Relaxed surfaces of GeZr15O32 (I-42m)

Miller indices refer to the conventional cell with roughly a = 10.2 Å, c = 10.4 Å. A slab's termination, or an adsorbate's site, needn't be the most stable one. Unless it was free, the lattice is the bulk crystal's, which may come from another functional.

A (112) slab (3 Ge, 96 O and 45 Zr atoms), relaxed in r2SCAN with the first 62 atoms held:
144
Lattice="8.8767 0 0 0 14.3785 0 0 0 28.3539" pbc="T T F"
O 0.298 1.786 11.717
O 4.861 5.542 11.701
O 4.861 8.836 11.701
O 0.298 12.592 11.717
O 0.269 5.667 11.756
O 0.269 8.712 11.756
O 2.135 0 12.284
O 6.561 0 12.28
O 6.437 3.507 12.292
O 1.942 3.686 12.255
O 1.942 10.692 12.255
O 6.437 10.871 12.292
O 2.392 7.189 12.42
O 6.803 7.189 12.396
Zr 8.591 0 12.522
Ge 8.591 7.189 12.522
Zr 8.571 3.655 12.551
Zr 8.571 10.723 12.551
Zr 5.599 1.761 13.51
Zr 5.599 12.618 13.51
Zr 5.61 5.345 13.637
Zr 5.61 9.033 13.637
O 3.187 1.88 13.707
O 3.187 12.499 13.707
O 7.645 1.82 13.828
O 3.328 5.309 13.81
O 3.328 9.069 13.81
O 7.645 12.558 13.828
O 7.622 5.081 13.861
O 7.622 9.298 13.861
O 4.799 0 14.164
O 0.393 7.189 14.181
O 0.578 0 14.375
O 5.009 7.189 14.365
O 0.605 3.507 14.497
O 5.096 3.503 14.54
O 0.605 10.871 14.497
O 5.096 10.876 14.54
Zr 2.696 0 14.638
Zr 2.626 3.595 14.631
Zr 2.597 7.189 14.567
Zr 2.626 10.784 14.631
Zr 8.586 1.761 15.674
Zr 8.462 5.345 15.702
Zr 8.462 9.033 15.702
Zr 8.586 12.618 15.674
O 1.658 5.542 15.81
O 1.658 8.836 15.81
O 1.807 1.647 15.918
O 6.12 5.403 15.934
O 6.12 8.975 15.934
O 1.807 12.731 15.918
O 6.092 1.522 15.973
O 6.092 12.856 15.973
O 7.765 3.503 16.472
O 3.383 3.682 16.509
O 3.507 7.189 16.497
O 7.957 7.189 16.501
O 3.383 10.697 16.509
O 7.765 10.876 16.472
O 3.749 0 16.612
O 8.214 0 16.637
O 2.953 5.369 7.428
O 2.953 9.009 7.428
O 2.923 1.633 7.568
O 2.923 12.746 7.568
O 0.367 3.614 8.142
O 0.367 10.764 8.142
Ge 2.601 0 8.241
O 0.494 7.189 8.168
Zr 2.515 7.189 8.213
Zr 2.421 3.588 8.28
Zr 2.421 10.791 8.28
O 0.816 0 8.555
Zr 8.611 5.425 9.377
Zr 8.611 8.953 9.377
Zr 8.689 1.845 9.521
O 6.394 1.855 9.474
O 6.336 5.336 9.451
O 6.336 9.043 9.451
O 6.394 12.524 9.474
Zr 8.689 12.534 9.521
O 1.737 5.334 9.688
O 1.737 9.044 9.688
O 3.561 0 9.821
O 1.748 2.223 9.791
O 1.748 12.156 9.791
O 3.769 3.731 10.038
O 3.706 7.189 9.957
O 3.769 10.648 10.038
O 7.847 7.189 10.085
O 7.933 0 10.244
Zr 5.744 0 10.376
Zr 5.769 3.605 10.375
O 8.118 3.676 10.432
O 8.118 10.702 10.432
Zr 5.769 10.773 10.375
Zr 5.796 7.189 10.476
Zr 2.791 5.419 11.426
Zr 2.791 8.959 11.426
Zr 2.694 1.835 11.485
Zr 2.694 12.544 11.485
O 4.744 1.665 11.583
O 4.744 12.714 11.583
Ge 5.534 0 16.743
Zr 5.48 3.519 16.801
Zr 5.506 7.189 16.759
Zr 5.48 10.859 16.801
Zr 2.484 5.406 17.738
Zr 2.484 8.973 17.738
Zr 2.482 1.839 17.839
O 0.19 5.327 17.81
O 0.19 9.051 17.81
Zr 2.482 12.539 17.839
O 0.28 1.892 17.88
O 0.28 12.486 17.88
O 6.294 0 18.346
O 4.455 2.093 18.324
O 4.481 5.387 18.271
O 4.481 8.992 18.271
O 4.455 12.286 18.324
O 6.448 7.189 18.542
O 6.478 3.674 18.575
O 6.478 10.705 18.575
O 1.865 0 18.682
Zr 8.441 0 18.708
O 1.897 3.653 18.746
O 1.827 7.189 18.65
O 1.897 10.726 18.746
Zr 8.48 3.612 18.754
Zr 8.463 7.189 18.754
Zr 8.48 10.767 18.754
O 7.754 1.686 19.923
O 7.754 12.692 19.923
Zr 5.723 1.829 19.975
Zr 5.778 5.403 19.99
O 7.847 5.463 19.997
O 7.847 8.915 19.997
Zr 5.778 8.975 19.99
Zr 5.723 12.549 19.975
O 5.246 0 20.733
O 5.299 7.189 20.824
O 5.358 3.612 20.867
O 5.358 10.766 20.867

A (110) slab (2 Ge, 64 O and 30 Zr atoms), relaxed in r2SCAN with the first 36 atoms held:
96
Lattice="8.8767 0 0 -2.7686 8.4339 0 0 0 29.3785" pbc="T T F"
O 2.499 3.451 12.617
O 6.784 3.396 12.742
O 1.11 7.505 12.742
Zr 2.993 0.988 12.856
O 0.946 1.306 12.915
Zr 0.005 3.152 12.856
Zr 6.035 5.331 12.939
Zr 3.183 7.397 12.939
O 5.525 7.629 12.881
O 5.404 1.185 12.974
O -0.559 5.504 12.974
O 4.024 5.556 13.203
O 3.495 2.017 14.597
O 7.986 1.975 14.602
O 0.827 3.95 14.597
Zr 3.075 4.245 14.629
O -0.614 8.203 14.602
Zr 0.021 0.028 14.75
Zr 5.965 2.108 14.689
Zr 0.143 6.325 14.689
O 5.208 3.986 14.776
O 2.163 6.192 14.776
O 6.549 6.234 14.781
O 3.881 8.167 14.781
O 0.97 1.339 16.176
Zr 2.981 1.114 16.44
O 5.263 1.287 16.404
Zr 0.129 3.18 16.44
O -0.418 5.402 16.404
O 2.471 3.412 16.498
Zr 6.047 5.205 16.523
O 4 5.523 16.464
Zr 3.059 7.368 16.523
O 6.933 3.288 16.637
O 0.962 7.613 16.637
O 5.553 7.668 16.762
O 5.019 3.435 6.529
O 1.451 3.842 7.331
Zr 6.026 1.998 7.477
O 7.917 2.414 7.597
Zr 3.365 3.643 7.663
O 6.001 0.011 7.844
O 3.765 1.648 7.939
O 4.006 5.355 8.567
Zr 0.283 3.298 8.842
O -0.943 5.052 8.968
O 5.872 2.971 9.275
Zr 3.219 7.175 9.284
O 0.898 1.24 9.384
Zr 6.005 5.194 9.448
Zr 2.853 0.812 9.495
O 5.38 7.207 9.52
O 1.046 7.383 9.493
O 2.551 3.315 9.659
Zr 8.803 0.062 10.968
O 3.884 1.552 11.046
O 0.405 4.122 11.008
O 2.479 5.868 11.046
Zr 0.133 6.173 11.025
O 3.557 8.348 10.984
O 7.953 1.891 11.148
Ge 3.04 4.189 11.114
O 6.817 5.893 11.133
Zr 5.95 2.143 11.215
O 4.847 4.23 11.173
O -0.814 8.13 11.182
O 1.793 0.013 18.205
O 3.763 1.676 18.246
O 5.009 3.913 18.197
O 2.13 6.108 18.231
Zr 0.127 6.36 18.164
O 8.302 1.651 18.332
O 6.938 5.769 18.332
Ge 6.094 8.406 18.265
Zr 5.955 1.956 18.353
O 0.503 4.131 18.394
Zr 2.98 4.279 18.411
O 3.459 8.339 18.37
O 5.605 7.532 19.72
Zr 2.951 0.977 19.931
O 2.326 2.99 19.859
O 6.868 3.166 19.886
Zr 5.907 5.029 19.883
O 3.952 5.457 19.994
Zr 0.165 2.958 20.094
O 0.049 7.188 20.104
O 4.88 0.835 20.41
Zr 3.337 7.515 20.536
O 0.952 1.138 20.812
O 6.819 5.865 21.44
O 0.178 4.228 21.534
Zr -2.457 7.86 21.716
O 2.094 6.631 21.781
Zr 0.203 6.215 21.901
O 4.505 8.059 22.047
O -0.804 7.652 22.85

A (001) slab (2 Ge, 64 O and 30 Zr atoms), relaxed in r2SCAN with the first 32 atoms held:
96
Lattice="10.1672 0 0 0 10.1672 0 0 0 24.9672" pbc="T T F"
Zr 2.585 2.585 11.149
Zr 7.583 7.583 11.149
Zr 0 0 11.184
Zr 5.084 0 11.184
Zr 7.583 2.585 11.219
Zr 0 5.084 11.184
Ge 5.084 5.084 11.184
Zr 2.585 7.583 11.219
O 4.007 4.007 12.13
O 6.16 6.16 12.13
O 1.263 1.263 12.178
O 8.904 8.904 12.178
O 6.358 1.151 12.26
O 9.016 3.809 12.26
O 1.151 6.358 12.26
O 3.809 9.016 12.26
O 3.772 1.442 12.707
O 1.442 3.772 12.707
O 8.725 6.396 12.707
O 6.396 8.725 12.707
O 8.88 1.287 12.796
O 6.574 3.593 12.837
O 3.593 6.574 12.837
O 1.287 8.88 12.796
Zr 2.549 0.059 13.739
Zr 0.059 2.549 13.739
Zr 10.108 7.618 13.739
Zr 7.618 10.108 13.739
Zr 5.142 2.534 13.835
Zr 7.633 5.025 13.835
Zr 2.534 5.142 13.835
Zr 5.025 7.633 13.835
O 3.859 1.166 7.586
O 8.863 1.305 7.62
O 6.334 3.833 7.63
O 1.166 3.859 7.586
O 3.833 6.334 7.63
O 9.002 6.308 7.586
O 1.305 8.863 7.62
O 6.308 9.002 7.586
Zr 5.052 2.52 8.507
Zr 2.52 5.052 8.507
Zr 7.647 5.115 8.507
Zr 5.115 7.647 8.507
Zr 7.612 0.038 8.578
Zr 10.129 2.555 8.578
Zr 0.038 7.612 8.578
Zr 2.555 10.129 8.578
O 1.27 1.27 9.436
O 3.624 3.624 9.358
O 6.544 6.544 9.358
O 8.898 8.898 9.436
O 6.388 1.402 9.543
O 8.765 3.779 9.543
O 1.402 6.388 9.543
O 3.779 8.765 9.543
O 3.787 1.19 10.184
O 8.887 1.281 10.245
O 1.19 3.787 10.184
O 8.977 6.38 10.184
O 1.281 8.887 10.245
O 6.38 8.977 10.184
O 6.183 3.984 10.295
O 3.984 6.183 10.295
O 1.538 1.538 14.671
O 3.884 3.884 14.719
O 6.283 6.283 14.719
O 8.629 8.629 14.671
O 6.475 1.261 14.798
O 8.907 3.692 14.798
O 1.261 6.475 14.798
O 3.692 8.907 14.798
O 9.097 1.07 15.529
O 3.937 1.333 15.507
O 1.333 3.937 15.507
O 8.835 6.23 15.507
O 6.23 8.835 15.507
O 1.07 9.097 15.529
O 6.399 3.768 15.581
O 3.768 6.399 15.581
Zr 7.728 2.439 16.418
Zr 2.506 2.506 16.374
Zr 5.084 5.084 16.431
Zr 2.439 7.728 16.418
Zr 7.661 7.661 16.374
Ge 0 0 16.521
Zr 5.084 0 16.494
Zr 0 5.084 16.494
O 1.15 1.15 17.264
O 3.78 3.78 17.325
O 6.388 6.388 17.325
O 9.017 9.017 17.264
O 6.44 1.202 17.397
O 8.966 3.727 17.397
O 1.202 6.44 17.397
O 3.727 8.966 17.397
